Relaxed point defects in KRbSnPbCl4Br2 (P21/m)

Each is one defect in a periodic cell, named by the atoms that it adds and removes. Nearby atoms may have rearranged, and its site needn't be the most stable one. Unless it was free, the lattice is the bulk crystal's, which may come from another functional.

S in place of one Cl atom (Br12Cl23K6Pb6Rb6SSn6, charge -1), relaxed in r2SCAN+rVV10:
60
Lattice="-8.4469 4.4583 -0.0283 -8.4469 -8.9166 -0.0283 -0.0275 0 16.0076" pbc="T T T"
Br -6.909 -1.02 0.035
Sn -3.152 -1.132 1.02
Sn -11.742 -5.34 1.174
Sn -11.738 -1.367 1.167
S -13.021 -3.352 2.126
Cl -4.596 -3.488 2.238
Cl -4.6 1.245 2.233
K -7.797 -7.803 2.569
K -7.723 -3.341 2.608
K -7.761 1.105 2.558
Cl -10.137 -5.535 3.189
Cl -10.143 -1.155 3.185
Cl -1.739 -1.12 3.159
Cl -14.481 -5.56 4.645
Cl -6.006 -1.126 4.646
Cl -6.036 -5.584 4.678
Rb -3.558 -3.36 5.221
Rb -12.007 -3.349 5.209
Rb -3.569 1.128 5.218
Cl -8.805 1.108 5.633
Cl -8.823 -7.813 5.654
Cl -8.807 -3.346 5.681
Pb -7.49 -5.587 6.829
Pb -7.469 -1.118 6.81
Pb -7.491 3.334 6.821
Br -11.139 -5.568 7.886
Br -11.149 -1.109 7.875
Br -2.691 -1.109 7.889
Br -14.249 -3.358 8.051
Br -5.797 -3.348 8.067
Br -5.786 1.108 8.06
Pb -9.458 -7.802 9.132
Pb -9.477 -3.329 9.144
Pb -9.462 1.112 9.11
Cl -8.15 -5.558 10.319
Cl -8.139 -1.103 10.327
Cl -8.127 3.325 10.292
Rb -13.382 -5.579 10.688
Rb -13.395 -1.11 10.686
Rb -4.939 -1.117 10.719
Cl -10.947 -3.332 11.303
Cl -10.926 1.118 11.257
Cl -2.483 1.097 11.315
Cl -15.221 -3.342 12.769
Cl -6.764 -3.341 12.849
Cl -6.677 1.112 12.836
K -9.133 3.324 13.34
K -9.194 -5.608 13.382
K -9.153 -1.062 13.439
Cl -12.336 -5.595 13.667
Cl -3.903 -1.195 13.714
Cl -12.354 -0.993 13.671
Sn -5.227 -3.358 14.907
Sn -13.716 -3.324 14.885
Sn -5.151 1.151 14.917
Br -9.965 -8.037 15.864
Br -9.873 -3.348 15.894
Br -9.952 1.315 15.901
Br -6.976 -5.657 15.972
Br -6.845 3.359 15.955

S in place of one Cl atom (Br12Cl23K6Pb6Rb6SSn6, charge +1), relaxed in r2SCAN+rVV10:
60
Lattice="-8.4469 4.4583 -0.0283 -8.4469 -8.9166 -0.0283 -0.0275 0 16.0076" pbc="T T T"
Br -7.323 -5.359 -0.017
Br -9.692 -3.037 0.045
Br -10.127 0.622 -0.011
Br -7.203 2.76 0.004
Br -6.777 -1.051 0.081
Sn -11.34 -5.28 1.004
Sn -11.473 -1.339 1.077
Sn -3.156 -0.842 1.114
S -12.867 -3.201 1.752
Cl -4.523 -4.029 1.978
Cl -4.376 1.275 2.135
K -7.74 -7.729 2.783
K -7.61 -3.381 2.82
K -7.641 1.064 2.79
Cl -10.119 -1.186 3.138
Cl -10.073 -5.411 3.218
Cl -1.704 -1.102 3.181
Cl -14.496 -5.525 4.504
Cl -5.923 -1.148 4.496
Cl -6.027 -5.601 4.652
Rb -12.037 -3.353 5.174
Rb -3.553 -3.371 5.164
Rb -3.567 1.178 5.26
Cl -8.852 -7.747 5.747
Cl -8.828 1.059 5.709
Cl -8.827 -3.271 5.775
Pb -7.292 -1.108 6.829
Pb -7.457 3.357 6.819
Pb -7.43 -5.543 6.904
Br -11.187 -5.53 7.926
Br -11.276 -1.112 7.888
Br -2.714 -1.047 7.884
Br -5.745 1.192 8.034
Br -14.263 -3.356 8.054
Br -5.701 -3.339 8.054
Pb -9.522 -7.745 9.148
Pb -9.567 -3.272 9.086
Pb -9.59 1.103 9.064
Cl -8.057 -1.051 10.133
Cl -8.112 -5.471 10.195
Cl -8.137 3.31 10.166
Rb -4.878 -1.078 10.716
Rb -13.395 -5.474 10.79
Rb -13.401 -1.104 10.866
Cl -10.904 -3.23 11.4
Cl -10.919 1.03 11.378
Cl -2.495 1.2 11.433
Cl -15.399 -3.219 12.645
Cl -6.763 -3.26 12.786
Cl -6.663 1.127 12.764
K -9.291 -5.484 13.147
K -9.128 -1.073 13.141
K -9.195 3.348 13.109
Cl -3.845 -1.241 13.773
Cl -12.554 -5.162 13.97
Cl -12.461 -1.567 14.478
Sn -5.337 -3.163 14.914
Sn -5.223 1.252 14.852
Sn -14.424 -3.352 15.072
Br -9.806 -8.131 15.901

S in place of one Cl atom (Br12Cl23K6Pb6Rb6SSn6, atomic moments summing to 0.8 μB), loosely relaxed in r2SCAN+rVV10:
60
Lattice="-8.4469 4.4583 -0.0283 -8.4469 -8.9166 -0.0283 -0.0275 0 16.0076" pbc="T T T"
Br -7.321 -5.763 0.011
Br -6.911 -0.769 0.101
Br -10.022 1.157 0.087
Sn -11.34 -5.355 1.014
Sn -11.423 -1.312 1.116
Sn -3.203 -1.109 1.098
S -12.831 -3.295 1.763
Cl -4.524 -3.883 2.116
Cl -4.429 1.462 2.1
K -7.719 -7.788 2.7
K -7.638 1.193 2.702
K -7.618 -3.383 2.752
Cl -10.015 -5.461 3.222
Cl -10.019 -1.171 3.188
Cl -1.776 -1.109 3.217
Cl -5.945 -1.13 4.516
Cl -14.491 -5.502 4.559
Cl -6.023 -5.633 4.659
Rb -11.999 -3.358 5.113
Rb -3.544 -3.376 5.189
Rb -3.552 1.174 5.181
Cl -8.841 -7.783 5.737
Cl -8.803 1.082 5.683
Cl -8.803 -3.332 5.763
Pb -7.338 -1.116 6.803
Pb -7.448 3.349 6.835
Pb -7.423 -5.593 6.893
Br -11.172 -5.565 7.916
Br -11.25 -1.138 7.875
Br -2.727 -1.079 7.881
Br -5.74 1.142 8.021
Br -14.229 -3.38 8.055
Br -5.735 -3.349 8.057
Pb -9.564 1.089 9.044
Pb -9.553 -3.302 9.094
Pb -9.523 -7.806 9.154
Cl -8.131 -5.523 10.203
Cl -8.094 -1.073 10.18
Cl -8.141 3.264 10.192
Rb -13.404 -5.543 10.769
Rb -4.928 -1.132 10.755
Rb -13.421 -1.124 10.859
Cl -10.927 1.058 11.303
Cl -10.92 -3.268 11.363
Cl -2.514 1.083 11.414
Cl -15.393 -3.362 12.641
Cl -6.899 -3.341 12.798
Cl -6.671 1.112 12.81
K -9.258 -5.597 13.186
K -9.201 -1.026 13.232
K -9.21 3.257 13.211
Cl -12.344 -5.39 13.819
Cl -3.988 -1.46 13.841
Cl -12.424 -0.962 14.05
Sn -14.003 -3.316 14.924
Sn -5.191 1.179 14.914
Sn -5.556 -3.297 14.974
Br -9.647 -3.085 15.896
Br -1.547 0.627 15.892
Br -6.929 3.196 15.959

S in place of one Cl atom (Br12Cl23K6Pb6Rb6SSn6, charge +3), loosely relaxed in r2SCAN+rVV10:
60
Lattice="-8.4469 4.4583 -0.0283 -8.4469 -8.9166 -0.0283 -0.0275 0 16.0076" pbc="T T T"
Br -6.865 -5.716 0.02
Br -9.624 -3.661 -0.032
Br -9.772 1.504 -0.022
Sn -11.37 -5.4 1.036
Sn -11.182 -1.184 0.958
Sn -3.21 -1.365 1.255
S -12.861 -3.446 1.364
Cl -4.579 1.931 1.929
Cl -4.348 -3.592 2.129
K -7.706 -7.798 2.887
K -7.516 -3.358 2.914
K -7.716 1.179 2.937
Cl -10.178 -5.397 3.124
Cl -10.028 -1.29 3.163
Cl -1.77 -1.101 3.251
Cl -5.917 -1.056 4.447
Cl -5.966 -5.646 4.538
Cl -14.518 -5.484 4.599
Rb -3.572 -3.374 5.346
Rb -12.016 -3.335 5.287
Rb -3.621 1.2 5.256
Cl -8.883 -7.751 5.743
Cl -8.786 -3.375 5.753
Cl -8.844 1.058 5.809
Pb -7.298 -1.12 6.806
Pb -7.345 -5.617 6.856
Pb -7.469 3.369 6.902
Br -11.176 -5.564 7.929
Br -11.135 -1.159 7.932
Br -2.697 -1.105 7.9
Br -14.186 -3.399 8.043
Br -5.765 1.157 8.042
Br -5.712 -3.383 8.074
Pb -9.549 -7.782 9.137
Pb -9.459 -3.39 9.07
Pb -9.563 1.1 9.161
Cl -8.038 -1.11 10.141
Cl -8.019 -5.63 10.223
Cl -8.1 3.355 10.258
Rb -4.858 -1.117 10.601
Rb -13.34 -5.582 10.729
Rb -13.283 -1.212 10.687
Cl -10.843 -3.431 11.366
Cl -10.958 1.037 11.502
Cl -2.487 1.158 11.479
Cl -6.71 -3.43 12.777
Cl -6.865 1.07 12.809
Cl -15.153 -3.362 12.895
K -9.209 -1.215 13.005
K -9.212 -5.595 13.075
K -9.294 3.333 13.088
Cl -4.048 -1.012 13.794
Cl -12.416 -1.743 14.01
Cl -12.499 -5.241 14.343
Sn -5.267 -3.3 14.772
Sn -5.538 0.864 14.901
Sn -14.014 -3.342 15.05
Br -10.182 -7.403 15.927
Br -7.073 -1.347 15.945
Br -7.282 3.796 15.929

S in place of one Cl atom (Br12Cl23K6Pb6Rb6SSn6, charge +2, atomic moments summing to 0.8 μB), relaxed in r2SCAN+rVV10:
60
Lattice="-8.4469 4.4583 -0.0283 -8.4469 -8.9166 -0.0283 -0.0275 0 16.0076" pbc="T T T"
Br -9.482 -3.551 -0.024
Br -7.014 -0.944 0.001
Sn -11.362 -5.499 1.016
Sn -11.149 -1.224 0.962
Sn -3.199 -1.263 1.167
S -12.845 -3.362 1.352
Cl -4.566 1.69 2.03
Cl -4.395 -3.676 2.067
K -7.712 -7.844 2.824
K -7.699 1.155 2.845
K -7.541 -3.393 2.893
Cl -10.115 -5.483 3.148
Cl -10.06 -1.317 3.233
Cl -1.763 -1.092 3.21
Cl -5.934 -1.096 4.49
Cl -5.985 -5.678 4.582
Cl -14.523 -5.495 4.603
Rb -12.01 -3.378 5.24
Rb -3.61 1.176 5.219
Rb -3.563 -3.407 5.251
Cl -8.885 -7.762 5.751
Cl -8.79 -3.38 5.777
Cl -8.832 1.062 5.76
Pb -7.319 -1.123 6.816
Pb -7.374 -5.62 6.876
Pb -7.488 3.358 6.889
Br -11.155 -5.545 7.948
Br -11.137 -1.163 7.924
Br -2.71 -1.098 7.886
Br -5.762 1.162 8.044
Br -14.213 -3.401 8.063
Br -5.719 -3.381 8.078
Pb -9.443 -3.356 9.108
Pb -9.548 1.109 9.132
Pb -9.562 -7.788 9.168
Cl -8.047 -1.074 10.191
Cl -8.056 -5.634 10.271
Cl -8.113 3.351 10.277
Rb -4.874 -1.106 10.646
Rb -13.319 -1.159 10.738
Rb -13.353 -5.537 10.762
Cl -10.848 -3.333 11.373
Cl -10.934 1.058 11.439
Cl -2.525 1.154 11.502
Cl -6.841 -3.366 12.808
Cl -6.735 1.113 12.799
Cl -15.165 -3.338 12.915
K -9.204 -1.119 13.13
K -9.253 -5.567 13.16
K -9.27 3.359 13.162
Cl -4.075 -1.244 13.814
Cl -12.408 -5.055 14.066
Cl -12.504 -1.529 14.053
Sn -5.52 -3.244 14.92
Sn -5.287 0.981 14.855
Sn -13.94 -3.35 15.061
Br -10.209 -7.812 15.787
Br -7.056 3.599 15.865
Br -7.066 -5.9 15.981
Br -9.852 1.554 15.952
